Relaxed point defects in ScSbS3 (P21/m)

Each is one defect in a periodic cell, named by the atoms that it adds and removes. Nearby atoms may have rearranged, and its site needn't be the most stable one. Unless it was free, the lattice is the bulk crystal's, which may come from another functional.

One interstitial H atom (HS30Sb10Sc10, charge +1), loosely relaxed in r2SCAN+rVV10:
51
Lattice="-6.814 7.4893 0.0096 6.8988 0 -9.1215 -6.7291 -3.7446 -9.1023" pbc="T T T"
Sc 0.636 -2.791 -16.649
Sb -2.697 -0.942 -16.394
S -0.467 -0.933 -15.223
S -7.289 2.844 -15.218
S -3.913 0.946 -15.142
H -5.99 4.723 -13.338
S -2.638 -0.89 -12.161
S 4.215 -0.924 -12.198
S -9.438 2.814 -12.167
S -2.601 2.848 -12.182
S 0.752 0.932 -12.122
S -6.084 0.953 -12.121
S -6.082 4.696 -11.983
Sb -3.835 -2.791 -10.913
Sb -3.891 0.962 -10.902
Sb 2.963 0.951 -10.913
Sc -7.185 -0.951 -10.754
Sc -0.339 2.824 -10.765
Sb -3.607 4.702 -10.827
Sc -0.434 -0.813 -10.677
Sc -7.252 2.713 -10.68
S 5.447 0.948 -9.254
S -1.36 4.706 -9.26
S -8.205 0.914 -9.187
S -1.393 1.001 -9.199
S -8.164 4.7 -9.239
S -5.261 -0.907 -9.025
S 1.527 -0.913 -9.002
S -12.076 2.805 -9
S -5.288 2.819 -9.006
S 1.55 2.819 -8.999
Sc -6.262 0.958 -7.469
Sc 0.544 0.955 -7.466
Sc -6.276 4.705 -7.479
Sc 0.572 4.7 -7.466
Sb -2.784 -0.915 -7.287
Sb -9.597 2.819 -7.282
Sb -2.8 2.836 -7.256
Sb -2.804 6.577 -7.263
S -0.584 -0.915 -6.095
S -7.391 2.827 -6.094
S -0.577 2.844 -6.099
S -4.005 0.949 -6.023
S 2.804 0.942 -6.016
S -10.845 4.695 -6.035
S -4.022 4.707 -6.007
S -2.724 2.805 -3.074
S 0.693 0.955 -3.029
S -6.139 4.686 -3.024
Sb -3.944 4.685 -1.819
Sc -7.23 6.583 -1.653

One interstitial H atom (HS30Sb10Sc10, charge -1), loosely relaxed in r2SCAN+rVV10:
51
Lattice="-6.814 7.4893 0.0096 6.8988 0 -9.1215 -6.7291 -3.7446 -9.1023" pbc="T T T"
Sc 0.613 -2.818 -16.642
Sb -2.696 -0.946 -16.462
S -0.5 -0.926 -15.253
S -3.928 0.881 -15.196
S -7.341 2.805 -15.243
S -4.135 4.394 -15.13
S -2.65 -0.945 -12.18
S -9.461 2.824 -12.196
S -2.644 2.799 -12.172
S -6.05 0.937 -12.129
S 0.75 0.922 -12.126
S -6.065 4.69 -12.126
S 4.16 -0.926 -12.01
Sb -3.849 -2.799 -10.886
Sb -3.854 0.919 -10.89
Sb 2.922 0.978 -10.873
Sb -3.9 4.639 -10.87
Sc -7.207 2.82 -10.767
Sc -0.394 2.784 -10.756
Sc -7.154 -0.931 -10.746
Sc -0.402 -0.941 -10.731
S -8.184 0.943 -9.267
S 5.455 0.95 -9.267
S -1.376 0.929 -9.247
S -8.187 4.68 -9.245
S -1.374 4.676 -9.237
S 1.554 -0.939 -9.076
S -5.248 -0.934 -9.007
S -12.109 2.779 -9.014
S -5.287 2.805 -9.05
S 1.526 2.829 -9.035
Sc 0.553 0.933 -7.532
Sc -6.304 0.957 -7.519
Sc -6.273 4.697 -7.522
Sc 0.513 4.666 -7.497
Sb -9.669 2.792 -7.345
Sb -2.829 2.807 -7.349
Sb -2.796 6.557 -7.349
Sb -2.768 -0.951 -6.693
S -7.453 2.84 -6.154
S -0.199 -0.923 -6.084
S 2.83 0.956 -6.093
S -0.609 2.787 -6.141
S -3.987 4.699 -6.095
S -4.199 1.187 -6.025
H -2.735 -0.974 -5.006
S -2.712 2.813 -3.067
S 0.679 0.93 -3.007
S -6.156 4.663 -3.018
Sb -3.941 4.685 -1.841
Sc -7.261 6.546 -1.623

One interstitial H atom (HS30Sb10Sc10, atomic moments summing to 0.5 μB), loosely relaxed in r2SCAN+rVV10:
51
Lattice="-6.814 7.4893 0.0096 6.8988 0 -9.1215 -6.7291 -3.7446 -9.1023" pbc="T T T"
Sc 0.62 -2.824 -16.638
Sb -2.744 -0.959 -16.446
S -0.555 -0.975 -15.248
S -3.934 0.915 -15.177
S -7.302 2.813 -15.23
S 4.183 -0.959 -12.151
S -2.623 -0.914 -12.169
S -9.416 2.826 -12.163
S -2.647 2.819 -12.173
S 0.748 0.935 -12.088
S -6.053 0.952 -12.094
S -6.054 4.686 -12.072
Sb -3.839 -2.797 -10.921
Sb -3.842 0.946 -10.891
Sb 2.97 0.935 -10.904
Sb -3.838 4.667 -10.867
Sc -7.173 -0.94 -10.754
Sc -0.373 2.827 -10.757
Sc -0.384 -0.929 -10.707
Sc -7.171 2.813 -10.704
S 5.46 0.932 -9.265
S -1.342 4.716 -9.28
S -8.197 0.922 -9.235
S -1.357 0.977 -9.242
S -8.192 4.695 -9.173
S -5.275 -0.936 -9
S 1.53 -0.946 -8.982
S -12.068 2.808 -9.015
S 1.543 2.81 -9.033
S -5.261 2.781 -8.938
Sc -6.35 0.905 -7.494
Sc 0.535 0.945 -7.495
Sc 0.545 4.698 -7.523
Sc -6.274 4.677 -7.446
Sb -9.593 2.761 -7.334
Sb -2.787 6.54 -7.316
Sb -2.827 -0.941 -7.215
Sb -2.716 2.833 -7.196
S -0.59 -0.922 -6.079
S 2.799 0.921 -6.068
S -7.411 2.794 -6.092
S -0.484 2.853 -6.092
S -10.81 4.592 -6.072
S -3.98 4.703 -6.03
S -4.339 0.492 -5.71
H -4.931 -0.55 -5.031
S -2.716 2.789 -3.081
S 0.695 0.952 -3.033
S -6.124 4.677 -3.042
Sb -3.936 4.682 -1.837
Sc -7.242 6.559 -1.658

One interstitial H atom (HS30Sb10Sc10, charge +1), loosely relaxed in HSE06:
51
Lattice="-6.814 7.4893 0.0096 6.8988 0 -9.1215 -6.7291 -3.7446 -9.1023" pbc="T T T"
Sc 0.629 -2.792 -16.666
Sb -2.691 -0.941 -16.423
S -0.492 -0.935 -15.252
S -3.886 0.948 -15.187
S -7.315 2.842 -15.246
H -6.014 4.705 -13.306
S 4.193 -0.924 -12.155
S -2.671 -0.895 -12.118
S 0.777 0.934 -12.098
S -6.057 0.955 -12.097
S -9.468 2.812 -12.126
S -2.619 2.844 -12.138
S -6.052 4.698 -11.95
Sb -3.845 -2.794 -10.884
Sb -3.896 0.957 -10.87
Sb 2.953 0.952 -10.884
Sc -0.331 2.825 -10.751
Sb -3.589 4.7 -10.799
Sc -7.181 -0.949 -10.743
Sc -0.436 -0.812 -10.668
Sc -7.251 2.715 -10.669
S 5.461 0.947 -9.261
S -1.346 4.707 -9.271
S -8.189 0.91 -9.191
S -1.377 1.005 -9.203
S -8.148 4.701 -9.245
S -5.277 -0.906 -9.021
S 1.508 -0.913 -9
S -12.092 2.803 -8.995
S -5.304 2.822 -9.004
S 1.536 2.821 -8.992
Sc -6.266 0.96 -7.483
Sc 0.538 0.957 -7.48
Sc -6.28 4.705 -7.491
Sc 0.569 4.7 -7.478
Sb -2.778 -0.915 -7.316
Sb -9.589 2.82 -7.312
Sb -2.795 2.84 -7.288
Sb -2.798 6.578 -7.292
S -0.609 -0.915 -6.12
S 2.833 0.94 -6.059
S -3.975 0.955 -6.068
S -7.417 2.827 -6.118
S -0.604 2.847 -6.125
S -10.819 4.697 -6.08
S -3.993 4.709 -6.048
S 0.719 0.956 -3.005
S -2.754 2.803 -3.03
S -6.113 4.687 -3.001
Sb -3.95 4.684 -1.79
Sc -7.223 6.584 -1.641

One interstitial H atom (HS30Sb10Sc10, atomic moments summing to 0.5 μB), relaxed in HSE06:
51
Lattice="-6.814 7.4893 0.0096 6.8988 0 -9.1215 -6.7291 -3.7446 -9.1023" pbc="T T T"
Sc 0.61 -2.821 -16.664
Sb -2.737 -0.968 -16.478
S -0.576 -0.975 -15.278
S -7.325 2.818 -15.268
S -3.894 0.912 -15.228
S 4.141 -0.958 -12.113
S -2.643 -0.911 -12.119
S 0.77 0.928 -12.068
S -6.027 0.959 -12.066
S -9.441 2.819 -12.11
S -2.676 2.82 -12.117
S -6.033 4.693 -12.04
Sb -3.846 -2.797 -10.898
Sb -3.85 0.943 -10.855
Sb 2.956 0.936 -10.879
Sb -3.85 4.669 -10.832
Sc -7.161 -0.945 -10.75
Sc -0.378 -0.922 -10.684
Sc -7.159 2.819 -10.683
Sc -0.367 2.821 -10.74
S 5.477 0.933 -9.286
S -1.325 4.716 -9.289
S -8.175 0.92 -9.244
S -1.352 0.98 -9.235
S -8.176 4.698 -9.171
S -5.286 -0.942 -9.005
S 1.511 -0.94 -8.966
S -12.085 2.811 -9.022
S 1.523 2.806 -9.023
S -5.268 2.781 -8.924
Sc -6.341 0.895 -7.507
Sc 0.522 0.948 -7.504
Sc -6.277 4.677 -7.457
Sc 0.548 4.7 -7.542
Sb -9.586 2.762 -7.366
Sb -2.783 6.561 -7.346
Sb -2.826 -0.962 -7.243
Sb -2.712 2.849 -7.179
S -0.622 -0.926 -6.1
S 2.819 0.929 -6.107
S -7.435 2.782 -6.126
S -0.496 2.869 -6.105
S -10.789 4.592 -6.111
S -3.944 4.736 -6.058
S -4.327 0.467 -5.741
H -4.919 -0.557 -5.084
S 0.725 0.945 -3.02
S -2.743 2.785 -3.036
S -6.104 4.674 -3.023
Sb -3.947 4.675 -1.812
Sc -7.244 6.555 -1.656

One interstitial H atom (HS30Sb10Sc10, charge -1), loosely relaxed in HSE06:
51
Lattice="-6.814 7.4893 0.0096 6.8988 0 -9.1215 -6.7291 -3.7446 -9.1023" pbc="T T T"
Sc 0.615 -2.824 -16.653
Sb -2.698 -0.946 -16.494
S -0.529 -0.93 -15.288
S -7.359 2.807 -15.26
S -3.903 0.884 -15.239
S -4.102 4.381 -15.169
S -9.488 2.82 -12.151
S -2.682 -0.952 -12.137
S -6.024 0.933 -12.102
S 0.781 0.926 -12.096
S -2.671 2.804 -12.123
S -6.039 4.689 -12.107
S 4.143 -0.93 -12.004
Sb -3.857 -2.806 -10.856
Sb -3.859 0.92 -10.864
Sb 2.924 0.962 -10.849
Sc -7.201 2.821 -10.754
Sb -3.905 4.651 -10.846
Sc -7.147 -0.932 -10.728
Sc -0.398 -0.942 -10.722
Sc -0.393 2.782 -10.74
S -8.16 0.939 -9.274
S 5.474 0.948 -9.276
S -1.358 4.681 -9.25
S -1.367 0.924 -9.247
S -8.178 4.682 -9.249
S 1.541 -0.94 -9.073
S -5.251 -0.935 -8.995
S -12.129 2.777 -9.013
S -5.302 2.805 -9.05
S 1.509 2.829 -9.034
Sc 0.546 0.933 -7.547
Sc -6.3 0.96 -7.53
Sc -6.282 4.693 -7.539
Sc 0.506 4.669 -7.513
Sb -9.664 2.784 -7.379
Sb -2.826 2.824 -7.38
Sb -2.779 6.558 -7.381
Sb -2.753 -0.947 -6.688
S -7.479 2.835 -6.183
S -0.637 2.789 -6.173
S -0.21 -0.927 -6.098
S 2.853 0.947 -6.139
S -4.167 1.206 -6.061
S -3.97 4.712 -6.141
H -2.781 -0.958 -4.981
S 0.705 0.932 -2.983
S -2.745 2.814 -3.02
S -6.13 4.66 -2.991
Sb -3.947 4.685 -1.804
Sc -7.26 6.546 -1.617

One S vacancy (S29Sb10Sc10, charge +2), relaxed in r2SCAN+rVV10:
49
Lattice="-6.814 7.4893 0.0096 6.8988 0 -9.1215 -6.7291 -3.7446 -9.1023" pbc="T T T"
Sc 0.449 -2.807 -16.763
Sb -2.711 -0.987 -16.4
S -0.478 -0.968 -15.242
S -3.839 0.93 -15.205
S -7.291 2.835 -15.242
S -2.646 -0.936 -12.2
S 4.157 -0.946 -12.213
S -9.457 2.807 -12.168
S -2.651 2.8 -12.179
S -6.047 4.672 -12.151
S -6.141 0.934 -12.102
S 0.661 0.927 -12.108
Sb -3.903 0.922 -10.951
Sb 2.897 0.932 -10.957
Sb -3.843 -2.802 -10.916
Sb -3.853 4.684 -10.907
Sc -7.183 -0.999 -10.83
Sc -0.385 -0.998 -10.776
Sc -7.185 2.858 -10.757
Sc -0.378 2.861 -10.794
S 5.367 0.946 -9.297
S -8.172 4.679 -9.214
S -1.365 4.674 -9.233
S -5.321 -0.929 -9.015
S 1.533 -0.92 -9.025
S -1.518 0.745 -9.04
S -8.309 1.148 -9.012
S -12.075 2.843 -8.985
S -5.26 2.786 -9.006
S 1.487 2.759 -9.033
Sc -6.206 4.674 -7.505
Sc 0.568 4.705 -7.511
Sc -6.207 0.927 -7.431
Sc 0.568 0.942 -7.431
Sb -2.585 -0.831 -7.301
Sb -9.389 2.703 -7.273
Sb -2.749 2.872 -7.291
Sb -2.808 6.55 -7.277
S -3.895 0.935 -6.081
S -0.544 2.853 -6.102
S -0.483 -0.937 -6.045
S 2.813 0.927 -6.009
S -7.268 2.793 -6.03
S -4.002 4.694 -6.011
S -2.734 2.831 -3.061
S 0.656 0.918 -3.03
S -6.169 4.672 -3.029
Sb -3.958 4.687 -1.815
Sc -7.285 6.534 -1.66

One S vacancy (S29Sb10Sc10, charge +1, atomic moments summing to 0.5 μB), loosely relaxed in r2SCAN+rVV10:
49
Lattice="-6.814 7.4893 0.0096 6.8988 0 -9.1215 -6.7291 -3.7446 -9.1023" pbc="T T T"
Sc 0.468 -2.804 -16.75
Sb -2.701 -0.878 -16.436
S -0.478 -0.936 -15.261
S -3.888 0.996 -15.181
S -7.297 2.848 -15.239
S -2.621 -0.943 -12.205
S 4.174 -0.946 -12.217
S -6.059 0.932 -12.152
S -9.439 2.798 -12.185
S -2.631 2.816 -12.193
S 0.693 0.925 -12.121
S -6.04 4.673 -12.142
Sb -3.857 0.926 -10.96
Sb 2.923 0.93 -10.967
Sb -3.848 -2.813 -10.941
Sb -3.849 4.681 -10.912
Sc -0.379 -0.983 -10.757
Sc -7.179 -0.916 -10.779
Sc -7.168 2.798 -10.761
Sc -0.38 2.83 -10.755
S 5.388 0.948 -9.279
S -8.169 0.956 -9.231
S -8.181 4.653 -9.207
S -1.366 4.683 -9.228
S -1.464 0.814 -9.113
S -5.233 -0.974 -9.002
S 1.542 -0.928 -9.025
S -12.068 2.846 -8.982
S -5.237 2.792 -9.024
S 1.513 2.788 -9.025
Sc -6.227 0.915 -7.514
Sc 0.572 0.951 -7.466
Sc -6.216 4.661 -7.503
Sc 0.558 4.709 -7.498
Sb -2.642 -0.927 -7.29
Sb -2.751 2.848 -7.306
Sb -2.806 6.566 -7.3
Sb -9.583 2.991 -7.098
S -0.495 -0.936 -6.088
S -3.924 0.914 -6.107
S 2.828 0.969 -6.066
S -7.323 2.797 -6.107
S -0.55 2.836 -6.107
S -4 4.687 -6.037
S -2.724 2.818 -3.078
S 0.664 0.925 -3.023
S -6.152 4.658 -2.982
Sb -3.902 4.686 -1.798
Sc -7.268 6.544 -1.656

One S vacancy (S29Sb10Sc10, charge -2), loosely relaxed in r2SCAN+rVV10:
49
Lattice="-6.814 7.4893 0.0096 6.8988 0 -9.1215 -6.7291 -3.7446 -9.1023" pbc="T T T"
Sc 0.633 -2.787 -16.646
Sb -2.755 -0.863 -16.38
S -0.492 -0.931 -15.246
S -7.306 2.834 -15.241
S -4.003 0.883 -15.086
S -2.607 -0.941 -12.185
S 4.205 -0.938 -12.193
S -9.411 2.797 -12.166
S -2.625 2.835 -12.192
S -6.005 0.937 -12.138
S 0.806 0.931 -12.143
S -6.003 4.678 -12.14
Sb -3.808 -2.809 -10.915
Sb -3.826 0.94 -10.913
Sb 2.979 0.932 -10.939
Sb -3.831 4.68 -10.901
Sc -0.348 2.813 -10.762
Sc -7.133 -0.946 -10.745
Sc -0.352 -0.944 -10.738
Sc -7.153 2.798 -10.731
S -8.088 0.901 -9.316
S 5.496 0.942 -9.253
S -1.316 0.955 -9.327
S -8.185 4.679 -9.255
S -1.338 4.686 -9.259
S -5.217 -0.935 -8.994
S 1.548 -0.949 -9.016
S -12.064 2.806 -8.979
S -5.252 2.81 -9.011
S 1.536 2.806 -8.996
Sc 0.485 0.911 -7.508
Sc -6.308 0.96 -7.476
Sc -6.341 4.686 -7.476
Sc 0.526 4.679 -7.483
Sb -2.837 2.749 -7.261
Sb -2.811 6.549 -7.317
Sb -3.045 -1.021 -7.135
Sb -9.819 2.884 -7.112
S -0.61 -0.944 -6.154
S 2.801 0.92 -6.097
S -7.417 2.824 -6.134
S -0.594 2.8 -6.116
S -4.014 4.695 -6.074
S -4.088 0.991 -5.986
S -2.691 2.805 -3.066
S 0.726 0.905 -3.026
S -6.07 4.683 -2.998
Sb -3.886 4.675 -1.774
Sc -7.231 6.546 -1.615

One S vacancy (S29Sb10Sc10, charge -1, atomic moments summing to 0.5 μB), relaxed in r2SCAN+rVV10:
49
Lattice="-6.814 7.4893 0.0096 6.8988 0 -9.1215 -6.7291 -3.7446 -9.1023" pbc="T T T"
Sc 0.526 -2.8 -16.703
Sb -2.748 -0.871 -16.405
S -0.494 -0.937 -15.249
S -7.306 2.831 -15.235
S -3.972 0.914 -15.12
S -2.613 -0.947 -12.185
S 4.19 -0.946 -12.204
S 0.768 0.929 -12.152
S -9.42 2.799 -12.163
S -2.636 2.821 -12.192
S -6.02 0.927 -12.129
S -6.022 4.673 -12.136
Sb 2.95 0.928 -10.96
Sb -3.827 -2.812 -10.911
Sb -3.825 0.929 -10.911
Sb -3.843 4.676 -10.905
Sc -7.15 -0.94 -10.758
Sc -0.359 2.815 -10.76
Sc -0.362 -0.946 -10.741
Sc -7.159 2.792 -10.731
S -8.113 0.902 -9.286
S 5.435 0.936 -9.268
S -1.337 0.954 -9.295
S -8.182 4.675 -9.229
S -1.351 4.688 -9.247
S -5.232 -0.967 -8.981
S 1.552 -0.941 -9.021
S -12.081 2.825 -8.97
S -5.249 2.799 -9.013
S 1.538 2.805 -9.006
Sc -6.272 0.941 -7.481
Sc 0.516 0.925 -7.504
Sc -6.292 4.677 -7.483
Sc 0.539 4.681 -7.485
Sb -2.808 2.75 -7.297
Sb -2.813 6.54 -7.31
Sb -2.897 -1.08 -7.131
Sb -9.705 2.945 -7.11
S -0.557 -0.951 -6.126
S 2.803 0.933 -6.082
S -7.373 2.819 -6.115
S -0.587 2.799 -6.118
S -4.008 4.668 -6.065
S -4.039 0.952 -6.018
S -2.703 2.815 -3.067
S 0.706 0.907 -3.021
S -6.091 4.683 -2.994
Sb -3.891 4.681 -1.776
Sc -7.249 6.534 -1.635

One S vacancy (S29Sb10Sc10), relaxed in r2SCAN+rVV10:
49
Lattice="-6.814 7.4893 0.0096 6.8988 0 -9.1215 -6.7291 -3.7446 -9.1023" pbc="T T T"
Sc 0.605 -2.799 -16.611
Sb -2.812 -1.003 -16.413
S -0.58 -0.968 -15.264
S -3.868 0.967 -15.091
S -7.279 2.841 -15.138
S 0.816 0.833 -12.172
S -9.468 2.798 -12.17
S -2.621 -0.971 -12.145
S 4.177 -0.931 -12.114
S -6.02 0.943 -12.126
S -2.642 2.831 -12.121
S -5.926 4.668 -12.076
Sb -3.8 -2.823 -10.893
Sb -3.848 0.918 -10.852
Sb 2.997 0.955 -10.872
Sc -0.339 2.596 -10.923
Sc -7.199 -0.872 -10.758
Sb -3.835 4.668 -10.787
Sc -0.342 -0.992 -10.714
Sc -7.157 2.792 -10.733
S -1.347 0.917 -9.292
S -8.171 0.959 -9.266
S 5.468 0.951 -9.312
S -8.153 4.658 -9.229
S -5.294 -0.945 -9.02
S 1.554 -0.934 -8.999
S -12.307 2.698 -8.992
S -5.259 2.796 -8.997
S 1.289 2.944 -9.022
Sc 0.555 0.949 -7.453
Sc -6.26 4.7 -7.474
Sb -2.565 6.237 -7.452
Sc -6.249 0.912 -7.447
Sb -2.567 3.116 -7.443
Sb -2.876 -0.867 -7.252
Sb -9.622 2.815 -7.325
Sc 0.615 4.687 -7.219
S -0.595 -0.926 -6.12
S 2.701 1.044 -6.087
S -7.437 2.824 -6.126
S -10.846 4.639 -6.055
S -4.116 0.833 -6.036
S -0.569 2.804 -6.022
S -3.941 4.685 -6.044
S 0.747 1.04 -3.081
S -2.768 2.834 -3.056
S -6.247 4.679 -2.934
Sc -7.203 6.77 -1.816
Sb -3.97 4.695 -1.742

One S vacancy (S29Sb10Sc10, charge +2), relaxed in HSE06:
49
Lattice="-6.814 7.4893 0.0096 6.8988 0 -9.1215 -6.7291 -3.7446 -9.1023" pbc="T T T"
Sc 0.416 -2.807 -16.78
Sb -2.718 -0.992 -16.435
S -0.52 -0.964 -15.27
S -7.321 2.834 -15.265
S -3.814 0.912 -15.23
S -2.675 -0.938 -12.162
S 4.133 -0.944 -12.166
S -6.122 0.933 -12.077
S 0.678 0.934 -12.082
S -9.48 2.807 -12.133
S -2.675 2.793 -12.136
S -6.026 4.673 -12.122
Sb -3.845 -2.81 -10.893
Sb -3.911 0.922 -10.919
Sb 2.887 0.925 -10.926
Sb -3.857 4.682 -10.886
Sc -7.179 -1.012 -10.829
Sc -0.38 -1 -10.765
Sc -0.378 2.871 -10.788
Sc -7.183 2.865 -10.744
S 5.371 0.943 -9.321
S -8.157 4.681 -9.213
S -1.346 4.677 -9.242
S -5.344 -0.939 -9.014
S 1.514 -0.92 -9.02
S -1.495 0.74 -9.042
S -8.289 1.153 -9.016
S -5.283 2.787 -9.001
S 1.464 2.762 -9.037
S -12.09 2.85 -8.975
Sc -6.208 4.678 -7.509
Sc 0.562 4.703 -7.521
Sc -6.208 0.927 -7.441
Sc 0.575 0.944 -7.439
Sb -2.568 -0.788 -7.33
Sb -9.366 2.662 -7.3
Sb -2.747 2.886 -7.321
Sb -2.8 6.546 -7.317
S -0.496 -0.925 -6.06
S -3.869 0.961 -6.109
S -0.573 2.849 -6.127
S 2.852 0.915 -6.044
S -7.275 2.784 -6.042
S -3.973 4.703 -6.047
S 0.688 0.914 -3.006
S -2.764 2.825 -3.021
S -6.136 4.67 -3.003
Sb -3.958 4.692 -1.788
Sc -7.278 6.531 -1.648

One S vacancy (S29Sb10Sc10, charge +1, atomic moments summing to 0.5 μB), loosely relaxed in HSE06:
49
Lattice="-6.814 7.4893 0.0096 6.8988 0 -9.1215 -6.7291 -3.7446 -9.1023" pbc="T T T"
Sc 0.456 -2.805 -16.775
Sb -2.683 -0.877 -16.482
S -0.501 -0.935 -15.301
S -7.325 2.848 -15.275
S -3.862 0.944 -15.198
S -2.65 -0.959 -12.151
S 4.134 -0.941 -12.176
S -6.031 0.927 -12.146
S 0.682 0.914 -12.07
S -9.47 2.78 -12.132
S -2.65 2.806 -12.142
S -6.019 4.661 -12.127
Sb -3.851 -2.827 -10.893
Sb -3.883 0.912 -10.949
Sb 2.906 0.928 -10.938
Sb -3.861 4.677 -10.899
Sc -7.172 -0.926 -10.777
Sc -0.361 2.862 -10.766
Sc -0.38 -1.026 -10.74
Sc -7.17 2.789 -10.741
S -8.136 0.93 -9.267
S 5.398 0.944 -9.309
S -8.166 4.641 -9.216
S -1.344 4.688 -9.241
S -1.475 0.761 -9.057
S -5.246 -0.983 -9.003
S 1.516 -0.928 -9.013
S -12.085 2.847 -8.979
S -5.255 2.794 -9.025
S 1.48 2.776 -9.02
Sc -6.236 0.916 -7.549
Sc -6.234 4.652 -7.522
Sc 0.562 4.716 -7.52
Sb -2.58 -0.794 -7.361
Sc 0.587 0.954 -7.446
Sb -2.753 2.893 -7.326
Sb -2.8 6.59 -7.338
Sb -9.608 2.964 -7.022
S -0.494 -0.919 -6.093
S -3.884 0.967 -6.15
S 2.864 0.985 -6.113
S -7.327 2.777 -6.125
S -0.576 2.862 -6.134
S -3.97 4.717 -6.081
S 0.704 0.919 -3.002
S -2.763 2.806 -3.036
S -6.12 4.671 -2.968
Sb -3.905 4.673 -1.763
Sc -7.261 6.551 -1.647

One S vacancy (S29Sb10Sc10), relaxed in HSE06:
49
Lattice="-6.814 7.4893 0.0096 6.8988 0 -9.1215 -6.7291 -3.7446 -9.1023" pbc="T T T"
Sc 0.436 -2.797 -16.736
Sb -2.734 -0.855 -16.423
S -0.523 -0.929 -15.257
S -3.905 1.017 -15.19
S -7.338 2.839 -15.24
S -2.659 -0.938 -12.13
S 4.141 -0.947 -12.147
S -6.029 0.936 -12.088
S 0.744 0.929 -12.114
S -9.466 2.801 -12.111
S -2.675 2.82 -12.131
S -6.037 4.678 -12.075
Sb -3.862 -2.812 -10.883
Sb -3.853 0.934 -10.88
Sb 2.912 0.937 -10.928
Sb -3.866 4.678 -10.865
Sc -7.171 -0.922 -10.737
Sc -0.382 -0.934 -10.717
Sc -7.175 2.788 -10.707
Sc -0.371 2.82 -10.72
S 5.385 0.948 -9.274
S -8.139 0.916 -9.238
S -1.372 0.949 -9.242
S -8.172 4.678 -9.187
S -1.354 4.691 -9.219
S -5.263 -0.984 -8.967
S 1.521 -0.928 -9.006
S -5.277 2.794 -8.994
S 1.518 2.812 -8.993
S -12.112 2.854 -8.954
Sc -6.245 0.92 -7.486
Sc 0.531 0.945 -7.504
Sc -6.242 4.674 -7.477
Sc 0.548 4.705 -7.483
Sb -2.775 2.748 -7.318
Sb -2.81 6.549 -7.318
Sb -2.74 -1.134 -7.236
Sb -9.563 3.007 -7.224
S -0.548 -0.959 -6.124
S -3.965 0.863 -6.1
S 2.819 0.957 -6.108
S -7.367 2.821 -6.12
S -0.596 2.811 -6.13
S -3.974 4.662 -6.083
S 0.694 0.924 -2.98
S -2.749 2.826 -3.009
S -6.108 4.683 -2.947
Sb -3.923 4.687 -1.743
Sc -7.272 6.535 -1.615

One S vacancy (S29Sb10Sc10, charge -1, atomic moments summing to 0.5 μB), relaxed in HSE06:
49
Lattice="-6.814 7.4893 0.0096 6.8988 0 -9.1215 -6.7291 -3.7446 -9.1023" pbc="T T T"
Sc 0.51 -2.799 -16.717
Sb -2.741 -0.878 -16.442
S -0.524 -0.942 -15.271
S -7.336 2.829 -15.261
S -3.938 0.904 -15.157
S 4.17 -0.941 -12.155
S -2.661 2.809 -12.151
S -2.647 -0.948 -12.131
S -5.993 0.933 -12.108
S 0.795 0.92 -12.133
S -9.454 2.8 -12.12
S -6.011 4.672 -12.107
Sb -3.827 -2.816 -10.865
Sb -3.836 0.929 -10.874
Sb 2.942 0.929 -10.928
Sb -3.853 4.672 -10.891
Sc -0.347 2.81 -10.754
Sc -7.138 -0.931 -10.746
Sc -0.365 -0.947 -10.723
Sc -7.165 2.792 -10.715
S -8.1 0.899 -9.292
S 5.45 0.937 -9.285
S -1.323 0.96 -9.307
S -1.33 4.687 -9.26
S -8.167 4.674 -9.238
S -5.245 -0.971 -8.972
S 1.533 -0.942 -9.018
S -12.091 2.829 -8.959
S -5.275 2.799 -9.006
S 1.524 2.804 -9.004
Sc -6.282 0.939 -7.494
Sc 0.506 0.92 -7.522
Sc -6.305 4.68 -7.495
Sc 0.537 4.681 -7.502
Sb -2.805 6.542 -7.353
Sb -2.806 2.757 -7.332
Sb -2.884 -1.063 -7.144
Sb -9.697 2.931 -7.131
S -0.573 -0.945 -6.144
S 2.833 0.931 -6.134
S -4.009 0.964 -6.058
S -7.392 2.812 -6.14
S -0.614 2.801 -6.149
S -3.976 4.676 -6.112
S 0.735 0.915 -2.991
S -2.728 2.817 -3.017
S -6.061 4.683 -2.968
Sb -3.893 4.683 -1.737
Sc -7.233 6.536 -1.621

One S vacancy (S29Sb10Sc10, charge -2), relaxed in HSE06:
49
Lattice="-6.814 7.4893 0.0096 6.8988 0 -9.1215 -6.7291 -3.7446 -9.1023" pbc="T T T"
Sc 0.649 -2.785 -16.648
Sb -2.747 -0.862 -16.42
S -0.517 -0.938 -15.27
S -7.329 2.834 -15.267
S -3.985 0.851 -15.106
S -2.642 -0.943 -12.13
S 4.185 -0.931 -12.144
S -5.967 0.941 -12.122
S 0.843 0.922 -12.127
S -9.448 2.797 -12.117
S -2.652 2.82 -12.149
S -5.986 4.677 -12.117
Sb -3.805 -2.812 -10.86
Sb -3.831 0.937 -10.859
Sb 2.975 0.929 -10.896
Sb -3.841 4.678 -10.885
Sc -0.33 2.809 -10.761
Sc -7.119 -0.941 -10.742
Sc -0.35 -0.947 -10.725
Sc -7.151 2.799 -10.721
S -8.066 0.896 -9.34
S 5.524 0.948 -9.259
S -1.29 0.963 -9.349
S -8.17 4.675 -9.27
S -1.32 4.682 -9.272
S 1.53 -0.954 -9.011
S -5.235 -0.937 -8.996
S -12.081 2.804 -8.971
S -5.276 2.814 -9.004
S 1.523 2.806 -8.991
Sc 0.476 0.9 -7.521
Sc -6.322 0.963 -7.49
Sc -6.365 4.69 -7.483
Sc 0.517 4.674 -7.498
Sb -2.794 6.556 -7.369
Sb -2.841 2.751 -7.307
Sb -3.066 -0.98 -7.156
Sb -9.835 2.848 -7.132
S -0.637 -0.934 -6.182
S 2.839 0.917 -6.152
S -7.444 2.814 -6.165
S -0.631 2.799 -6.145
S -3.977 4.704 -6.132
S -4.075 1.024 -6.009
S 0.758 0.907 -2.995
S -2.722 2.809 -3.009
S -6.036 4.69 -2.969
Sb -3.883 4.683 -1.716
Sc -7.22 6.551 -1.6
